Relaxed structures from a DFT study of interstitial B at the 30° Shockley partial in Si (Fd-3m)

They can include metastable forms and reference structures, such as a clean host or a free molecule. Learned potentials proposed many of the starting structures, and made any amorphous part.

The defect in the dipole's cell (BSi576, net moment 1 μB), relaxed in r2SCAN:
577
Lattice="20.5541 -18.8822 0.9265 19.5229 18.8822 -0.7957 0 0 15.3992" pbc="T T T"
Si 11.994 9.022 -0.319
Si 27.568 9.823 -0.266
Si 16.503 5.883 -0.153
Si 25.385 6.672 -0.171
Si 25.363 9.02 -0.182
Si 14.237 9.796 -0.202
Si 14.265 12.16 -0.182
Si 16.554 3.528 -0.085
Si 23.23 3.529 -0.066
Si 23.176 5.882 -0.122
Si 18.728 6.665 -0.123
Si 18.709 9.021 -0.141
Si 20.932 9.805 -0.135
Si 20.939 12.161 -0.109
Si 16.504 12.948 -0.119
Si 23.158 12.948 -0.134
Si 23.192 15.305 -0.07
Si 21.022 2.74 -0.043
Si 16.564 15.309 -0.048
Si 18.806 16.104 -0.02
Si 12.379 -0.412 0.141
Si 18.921 -0.397 0.081
Si 14.552 0.387 0.068
Si 21.127 0.386 0.062
Si 12.422 -2.779 0.265
Si 25.75 -2.749 0.259
Si 28.086 -6.666 0.405
Si 10.287 -6.034 0.434
Si 10.282 -3.725 0.435
Si 30.323 -5.844 0.506
Si 30.329 -3.453 0.451
Si 8.047 -6.727 0.553
Si 5.875 -2.772 0.667
Si 32.598 -2.714 0.811
Si 5.95 -0.392 0.839
Si 3.787 0.41 0.928
Si 39.568 -0.411 1.063
Si 37.385 0.396 1.122
Si 32.824 -0.36 1.217
Si 4.064 2.763 1.158
Si 6.332 3.528 1.24
Si 6.377 5.892 1.317
Si 33.114 3.619 1.429
Si 33.134 5.958 1.476
Si 8.626 6.644 1.517
Si 28.683 6.76 1.642
Si 28.679 9.088 1.649
Si 10.877 9.834 1.578
Si 9.18 -0.623 1.716
Si 10.95 2.692 1.68
Si 30.903 2.897 1.665
Si 13.138 5.874 1.68
Si 26.499 5.904 1.75
Si 15.363 9.017 1.734
Si 13.175 3.512 1.762
Si 26.542 3.55 1.805
Si 19.844 5.88 1.813
Si 15.371 6.658 1.758
Si 22.062 6.664 1.804
Si 22.038 9.017 1.789
Si 17.593 9.803 1.782
Si 24.253 9.801 1.753
Si 24.252 12.15 1.776
Si 17.612 12.163 1.807
Si 19.84 12.949 1.827
Si 17.683 2.743 1.864
Si 24.345 2.748 1.865
Si 19.9 3.526 1.872
Si 19.892 15.306 1.896
Si 22.116 16.105 1.881
Si 15.601 -0.399 2.042
Si 22.259 -0.401 1.991
Si 28.829 -0.379 1.964
Si 11.243 0.366 2.037
Si 17.807 0.391 2.005
Si 24.456 0.393 1.966
Si 17.976 -16.116 2.093
Si 20.197 -15.318 2.075
Si 20.243 -12.96 2.148
Si 20.177 -3.536 2.115
Si 15.727 -2.752 2.128
Si 22.394 -2.754 2.123
Si 15.823 -12.151 2.203
Si 22.472 -12.178 2.166
Si 15.823 -9.803 2.229
Si 22.487 -9.818 2.196
Si 18.039 -9.023 2.191
Si 24.72 -9.041 2.244
Si 18.016 -6.671 2.18
Si 24.709 -6.679 2.223
Si 13.571 -5.9 2.243
Si 20.233 -5.89 2.17
Si 13.528 -3.548 2.192
Si 26.901 -3.528 2.222
Si 30.892 0.626 2.232
Si 26.94 -5.892 2.302
Si 9.167 -2.883 2.326
Si 29.126 -2.707 2.304
Si 29.201 -9.856 2.402
Si 11.385 -9.053 2.351
Si 11.375 -6.717 2.372
Si 31.452 -6.666 2.462
Si 6.94 -5.954 2.499
Si 6.957 -3.616 2.544
Si 33.701 -5.911 2.649
Si 33.749 -3.545 2.715
Si 7.246 0.364 2.696
Si 36.017 -2.776 2.807
Si 2.734 -0.409 2.851
Si 0.554 0.399 2.898
Si 36.302 -0.421 3.025
Si 34.14 0.39 3.048
Si 7.475 2.704 3.15
Si 34.206 2.767 3.291
Si 32.027 6.726 3.421
Si 9.746 3.429 3.536
Si 9.752 5.82 3.477
Si 11.994 9.023 3.53
Si 29.795 3.726 3.559
Si 29.788 6.036 3.554
Si 11.989 6.643 3.577
Si 14.234 9.802 3.642
Si 27.572 9.833 3.597
Si 14.32 2.735 3.729
Si 27.657 2.773 3.725
Si 16.498 5.88 3.702
Si 23.18 5.885 3.73
Si 18.723 6.664 3.731
Si 25.389 6.679 3.682
Si 18.707 9.022 3.713
Si 25.365 9.029 3.67
Si 20.931 9.807 3.719
Si 14.259 12.169 3.657
Si 20.944 12.164 3.745
Si 16.499 12.947 3.733
Si 23.166 12.951 3.719
Si 21.026 2.742 3.808
Si 16.547 3.523 3.77
Si 23.233 3.531 3.787
Si 16.555 15.306 3.804
Si 23.212 15.309 3.782
Si 18.794 16.104 3.832
Si 18.954 -0.396 3.926
Si 25.531 -0.398 3.924
Si 14.441 0.386 3.95
Si 21.156 0.39 3.912
Si 27.705 0.405 3.861
Si 21.285 -16.115 3.991
Si 16.889 -15.311 4.036
Si 23.524 -15.321 4.018
Si 19.057 -2.749 4.03
Si 12.227 -0.427 4.047
Si 16.92 -12.954 4.107
Si 23.578 -12.962 4.093
Si 19.14 -12.169 4.081
Si 19.147 -9.813 4.112
Si 21.371 -9.032 4.117
Si 21.351 -6.676 4.104
Si 16.903 -5.889 4.105
Si 23.577 -5.897 4.132
Si 16.849 -3.537 4.053
Si 23.526 -3.541 4.068
Si 12.415 -2.772 4.123
Si 25.747 -2.746 4.11
Si 25.82 -12.188 4.159
Si 12.508 -9.825 4.243
Si 25.845 -9.821 4.182
Si 14.714 -9.023 4.163
Si 14.693 -6.675 4.155
Si 28.085 -9.042 4.298
Si 28.094 -6.662 4.251
Si 10.242 -5.907 4.294
Si 30.332 -5.845 4.347
Si 10.223 -3.548 4.3
Si 30.348 -3.456 4.284
Si 8.04 -6.709 4.414
Si 5.916 -2.794 4.516
Si 32.637 -2.744 4.633
Si 6.123 -0.431 4.641
Si 30.948 0.616 4.699
Si 3.913 0.389 4.753
Si 33.008 -0.407 4.919
Si 39.524 -0.411 4.934
Si 37.348 0.396 4.99
Si 4.082 2.754 5.002
Si 6.345 3.517 5.076
Si 33.14 3.622 5.236
Si 6.384 5.885 5.159
Si 33.143 5.958 5.316
Si 30.943 2.867 5.376
Si 8.63 6.642 5.362
Si 10.875 9.835 5.427
Si 10.922 2.679 5.545
Si 13.128 5.866 5.534
Si 28.693 6.736 5.511
Si 28.685 9.07 5.508
Si 13.159 3.499 5.617
Si 26.501 5.901 5.601
Si 15.362 6.658 5.609
Si 15.356 9.021 5.583
Si 22.037 9.016 5.641
Si 17.588 9.806 5.634
Si 24.252 9.798 5.607
Si 24.248 12.146 5.633
Si 29.006 -0.353 5.705
Si 17.687 2.743 5.713
Si 24.349 2.745 5.718
Si 19.903 3.527 5.722
Si 26.546 3.548 5.65
Si 19.846 5.881 5.663
Si 22.063 6.663 5.655
Si 17.607 12.167 5.66
Si 19.837 12.953 5.677
Si 19.887 15.312 5.746
Si 22.116 16.108 5.726
Si 15.632 -0.4 5.849
Si 17.828 0.392 5.831
Si 24.454 0.391 5.846
Si 17.966 -16.115 5.943
Si 20.19 -15.316 5.928
Si 22.256 -0.401 5.863
Si 20.24 -12.958 5.999
Si 22.468 -12.172 6.018
Si 15.829 -12.149 6.045
Si 22.489 -9.813 6.046
Si 18.041 -9.022 6.042
Si 18.016 -6.67 6.033
Si 20.233 -5.889 6.022
Si 13.533 -3.553 6.041
Si 20.178 -3.535 5.967
Si 15.731 -2.753 5.971
Si 22.395 -2.754 5.975
Si 11.089 0.348 5.988
Si 15.825 -9.801 6.077
Si 24.723 -9.034 6.094
Si 24.717 -6.67 6.071
Si 13.575 -5.905 6.085
Si 26.952 -5.88 6.146
Si 26.923 -3.511 6.065
Si 29.16 -2.69 6.132
Si 29.202 -9.858 6.249
Si 11.386 -9.06 6.173
Si 11.378 -6.725 6.171
Si 31.448 -6.665 6.312
Si 9.142 -2.872 6.307
Si 6.934 -5.956 6.364
Si 6.941 -3.62 6.43
Si 33.699 -5.92 6.498
Si 33.747 -3.561 6.565
Si 36.003 -2.774 6.659
Si 2.752 -0.404 6.668
Si 0.549 0.397 6.738
Si 7.089 0.393 6.651
Si 34.059 0.428 6.843
Si 36.223 -0.413 6.885
Si 9.14 -0.62 6.962
Si 7.447 2.723 7.02
Si 34.179 2.784 7.131
Si 9.745 5.827 7.33
Si 32.031 6.727 7.262
Si 9.732 3.44 7.392
Si 29.853 3.569 7.37
Si 29.831 5.922 7.384
Si 11.984 6.646 7.428
Si 11.992 9.025 7.38
Si 27.572 9.817 7.448
Si 16.501 5.886 7.549
Si 25.388 6.668 7.534
Si 25.365 9.017 7.521
Si 14.232 9.806 7.495
Si 14.255 12.173 7.513
Si 14.332 2.735 7.575
Si 27.672 2.766 7.564
Si 16.552 3.53 7.617
Si 23.236 3.528 7.638
Si 23.178 5.88 7.581
Si 18.726 6.666 7.58
Si 18.706 9.023 7.562
Si 20.929 9.806 7.569
Si 20.937 12.163 7.595
Si 23.156 12.949 7.57
Si 16.493 12.958 7.586
Si 23.19 15.305 7.635
Si 25.656 -0.393 7.741
Si 27.875 0.42 7.658
Si 21.026 2.739 7.659
Si 16.543 15.321 7.661
Si 18.786 16.11 7.685
Si 21.284 -16.117 7.837
Si 12.378 -0.412 7.841
Si 18.921 -0.398 7.785
Si 14.55 0.388 7.77
Si 21.127 0.386 7.768
Si 16.873 -15.311 7.884
Si 23.526 -15.326 7.86
Si 23.579 -12.966 7.938
Si 19.136 -12.17 7.932
Si 16.842 -3.535 7.905
Si 23.538 -3.534 7.915
Si 19.051 -2.75 7.88
Si 16.915 -12.954 7.956
Si 25.822 -12.196 8.004
Si 19.148 -9.813 7.962
Si 25.845 -9.827 8.029
Si 14.709 -9.028 8.012
Si 21.372 -9.03 7.968
Si 14.683 -6.679 8.007
Si 21.358 -6.673 7.952
Si 16.895 -5.889 7.956
Si 23.585 -5.892 7.981
Si 12.421 -2.779 7.966
Si 25.766 -2.745 7.954
Si 12.494 -9.811 8.091
Si 28.083 -9.045 8.146
Si 28.09 -6.665 8.1
Si 10.287 -6.034 8.136
Si 10.283 -3.726 8.136
Si 30.335 -3.453 8.132
Si 30.325 -5.843 8.198
Si 8.05 -6.731 8.262
Si 5.873 -2.771 8.372
Si 32.617 -2.751 8.47
Si 5.947 -0.391 8.547
Si 3.782 0.409 8.64
Si 32.916 -0.408 8.669
Si 39.486 -0.402 8.791
Si 37.268 0.394 8.866
Si 4.061 2.763 8.861
Si 6.33 3.528 8.941
Si 6.375 5.892 9.017
Si 33.125 3.618 9.1
Si 33.14 5.955 9.162
Si 8.624 6.644 9.217
Si 30.928 2.867 9.313
Si 28.716 6.694 9.332
Si 28.696 9.039 9.344
Si 10.873 9.834 9.278
Si 9.183 -0.624 9.417
Si 10.95 2.693 9.38
Si 13.136 5.877 9.38
Si 26.514 5.89 9.447
Si 15.357 9.026 9.434
Si 13.174 3.514 9.462
Si 26.566 3.537 9.502
Si 19.845 5.879 9.513
Si 15.368 6.664 9.458
Si 22.063 6.662 9.505
Si 22.039 9.015 9.489
Si 17.588 9.808 9.483
Si 24.254 9.798 9.454
Si 24.253 12.147 9.476
Si 17.604 12.168 9.509
Si 19.833 12.954 9.528
Si 31.04 0.562 9.648
Si 17.683 2.742 9.564
Si 24.365 2.741 9.562
Si 19.901 3.525 9.571
Si 19.88 15.311 9.598
Si 22.107 16.106 9.582
Si 15.599 -0.401 9.742
Si 22.286 -0.401 9.683
Si 28.91 -0.376 9.656
Si 11.244 0.367 9.738
Si 17.805 0.39 9.705
Si 24.497 0.387 9.65
Si 17.951 -16.117 9.79
Si 20.181 -15.324 9.774
Si 20.235 -12.964 9.848
Si 20.182 -3.534 9.813
Si 15.726 -2.754 9.828
Si 22.4 -2.753 9.819
Si 15.827 -12.151 9.896
Si 22.466 -12.18 9.865
Si 15.824 -9.803 9.925
Si 22.486 -9.82 9.895
Si 18.04 -9.022 9.89
Si 24.719 -9.042 9.942
Si 18.018 -6.67 9.878
Si 24.711 -6.679 9.921
Si 13.571 -5.905 9.942
Si 20.235 -5.888 9.869
Si 13.527 -3.552 9.892
Si 26.913 -3.528 9.918
Si 11.389 -9.065 10.049
Si 26.944 -5.892 9.999
Si 9.168 -2.883 10.027
Si 29.141 -2.711 9.994
Si 29.198 -9.857 10.101
Si 11.375 -6.727 10.071
Si 31.442 -6.666 10.161
Si 6.941 -5.955 10.201
Si 6.959 -3.617 10.245
Si 33.688 -5.911 10.353
Si 33.728 -3.544 10.416
Si 7.252 0.365 10.395
Si 35.98 -2.759 10.519
Si 2.707 -0.407 10.555
Si 0.516 0.399 10.605
Si 33.845 0.466 10.695
Si 36.086 -0.391 10.786
Si 7.476 2.705 10.849
Si 34.186 2.806 10.996
Si 32.032 6.707 11.117
Si 9.747 3.431 11.235
Si 9.752 5.822 11.176
Si 11.992 9.026 11.231
Si 29.841 3.621 11.276
Si 29.811 5.954 11.259
Si 11.988 6.645 11.277
Si 14.23 9.81 11.345
Si 27.582 9.812 11.285
B 31.843 0.54 11.434
Si 14.32 2.734 11.428
Si 27.671 2.761 11.434
Si 16.497 5.88 11.399
Si 23.186 5.88 11.426
Si 18.723 6.663 11.428
Si 25.397 6.671 11.377
Si 18.707 9.021 11.409
Si 25.37 9.021 11.367
Si 20.931 9.806 11.416
Si 14.25 12.179 11.365
Si 20.943 12.164 11.44
Si 16.491 12.956 11.434
Si 23.166 12.95 11.415
Si 21.033 2.74 11.504
Si 16.546 3.523 11.467
Si 23.242 3.526 11.48
Si 16.537 15.318 11.507
Si 23.212 15.308 11.477
Si 18.778 16.108 11.533
Si 18.96 -0.397 11.62
Si 25.57 -0.4 11.613
Si 14.441 0.385 11.649
Si 21.165 0.387 11.601
Si 27.758 0.402 11.551
Si 21.27 -16.116 11.692
Si 16.882 -15.298 11.736
Si 23.513 -15.323 11.718
Si 19.058 -2.751 11.727
Si 12.227 -0.429 11.746
Si 23.572 -12.964 11.793
Si 16.917 -12.944 11.809
Si 19.137 -12.165 11.782
Si 19.147 -9.809 11.812
Si 21.371 -9.031 11.816
Si 21.353 -6.674 11.802
Si 16.903 -5.892 11.804
Si 23.579 -5.897 11.831
Si 16.85 -3.54 11.752
Si 23.53 -3.54 11.765
Si 12.415 -2.774 11.822
Si 25.753 -2.75 11.805
Si 25.815 -12.192 11.859
Si 12.508 -9.841 11.942
Si 25.84 -9.825 11.882
Si 14.713 -9.031 11.862
Si 14.692 -6.681 11.854
Si 28.08 -9.049 11.999
Si 28.085 -6.671 11.954
Si 10.244 -5.913 11.991
Si 10.225 -3.553 11.998
Si 30.312 -3.473 11.991
Si 8.045 -6.724 12.106
Si 30.322 -5.858 12.054
Si 5.915 -2.792 12.211
Si 6.127 -0.43 12.332
Si 32.602 -2.82 12.371
Si 3.918 0.391 12.438
Si 39.46 -0.403 12.634
Si 37.258 0.401 12.701
Si 4.081 2.754 12.698
Si 32.901 -0.535 12.842
Si 6.344 3.518 12.774
Si 6.383 5.886 12.858
Si 33.144 3.634 12.965
Si 33.141 5.968 13.029
Si 8.63 6.642 13.063
Si 10.874 9.834 13.13
Si 30.934 0.62 13.198
Si 10.923 2.679 13.244
Si 30.946 2.923 13.22
Si 13.128 5.866 13.232
Si 28.702 6.716 13.2
Si 28.69 9.054 13.199
Si 13.16 3.498 13.316
Si 26.505 5.897 13.301
Si 15.363 6.656 13.307
Si 22.064 6.662 13.349
Si 15.357 9.019 13.28
Si 22.039 9.014 13.336
Si 17.589 9.804 13.33
Si 24.254 9.796 13.301
Si 24.25 12.145 13.328
Si 17.688 2.742 13.409
Si 24.351 2.743 13.416
Si 19.904 3.525 13.417
Si 26.548 3.544 13.351
Si 19.848 5.879 13.358
Si 17.609 12.164 13.353
Si 19.839 12.952 13.371
Si 19.89 15.31 13.436
Si 22.118 16.107 13.419
Si 15.634 -0.401 13.547
Si 28.88 -0.402 13.487
Si 17.831 0.391 13.525
Si 24.459 0.389 13.528
Si 17.945 -16.114 13.645
Si 20.176 -15.319 13.63
Si 22.259 -0.402 13.553
Si 20.232 -12.961 13.7
Si 22.462 -12.176 13.718
Si 22.484 -9.817 13.746
Si 18.041 -9.021 13.742
Si 18.016 -6.669 13.732
Si 20.233 -5.889 13.721
Si 13.534 -3.555 13.74
Si 20.178 -3.535 13.665
Si 15.732 -2.754 13.669
Si 22.395 -2.754 13.671
Si 11.09 0.347 13.687
Si 15.829 -12.145 13.751
Si 15.825 -9.799 13.78
Si 24.717 -9.04 13.795
Si 24.708 -6.678 13.772
Si 13.576 -5.907 13.783
Si 26.902 -3.529 13.77
Si 11.388 -9.067 13.87
Si 11.379 -6.73 13.87
Si 26.941 -5.894 13.85
Si 29.134 -2.724 13.855
Si 29.2 -9.858 13.951
Si 31.444 -6.667 14.019
Si 9.142 -2.873 14.004
Si 6.935 -5.958 14.053
Si 6.942 -3.622 14.122
Si 33.696 -5.924 14.222
Si 33.742 -3.561 14.311
Si 2.765 -0.404 14.345
Si 7.092 0.394 14.344
Si 35.997 -2.766 14.373
Si 0.568 0.399 14.402
Si 36.184 -0.403 14.64
Si 9.141 -0.621 14.658
Si 33.998 0.448 14.717
Si 7.448 2.723 14.718
Si 34.176 2.806 14.864
Si 9.746 5.826 15.03
Si 32.024 6.735 14.977
Si 9.732 3.439 15.091
Si 29.806 5.979 15.124
Si 11.985 6.644 15.128
Si 29.816 3.645 15.15
Si 14.333 2.734 15.274
Si 27.655 2.772 15.279
Si 27.784 0.415 15.396
Si 21.286 -16.116 15.532
Si 25.591 -0.397 15.461
Si 16.878 -15.31 15.598
Si 23.527 -15.325 15.557
Si 23.58 -12.966 15.636
Si 19.135 -12.17 15.635
Si 16.843 -3.534 15.604
Si 23.527 -3.539 15.617
Si 19.052 -2.75 15.579
Si 16.913 -12.952 15.663
Si 25.822 -12.196 15.703
Si 19.146 -9.813 15.663
Si 25.844 -9.827 15.729
Si 14.709 -9.024 15.715
Si 21.37 -9.032 15.668
Si 14.684 -6.676 15.708
Si 21.353 -6.675 15.653
Si 16.895 -5.887 15.656
Si 23.579 -5.896 15.682
Si 12.494 -9.805 15.796
Si 28.083 -9.046 15.848
